Relaxed surfaces of BiScTe3 (P2/m)

Miller indices refer to the conventional cell with roughly a = 7.4 Å, b = 4.2 Å, c = 10.6 Å, beta = 103.4°. A slab's termination, or an adsorbate's site, needn't be the most stable one. Unless it was free, the lattice is the bulk crystal's, which may come from another functional.

A (001) slab (2 Bi, 2 Sc and 6 Te atoms), relaxed in r2SCAN+rVV10:
10
Lattice="4.2364 0 0 0 7.4262 0 0 0 22.2297" pbc="T T F"
Te 2.118 6.432 7.455
Te 0 2.321 7.624
Bi 0 4.963 8.98
Sc 2.118 1.287 9.295
Te 0 0 11.115
Te 2.118 3.713 11.115
Sc 2.118 6.139 12.934
Bi 0 2.463 13.25
Te 0 5.105 14.606
Te 2.118 0.994 14.774
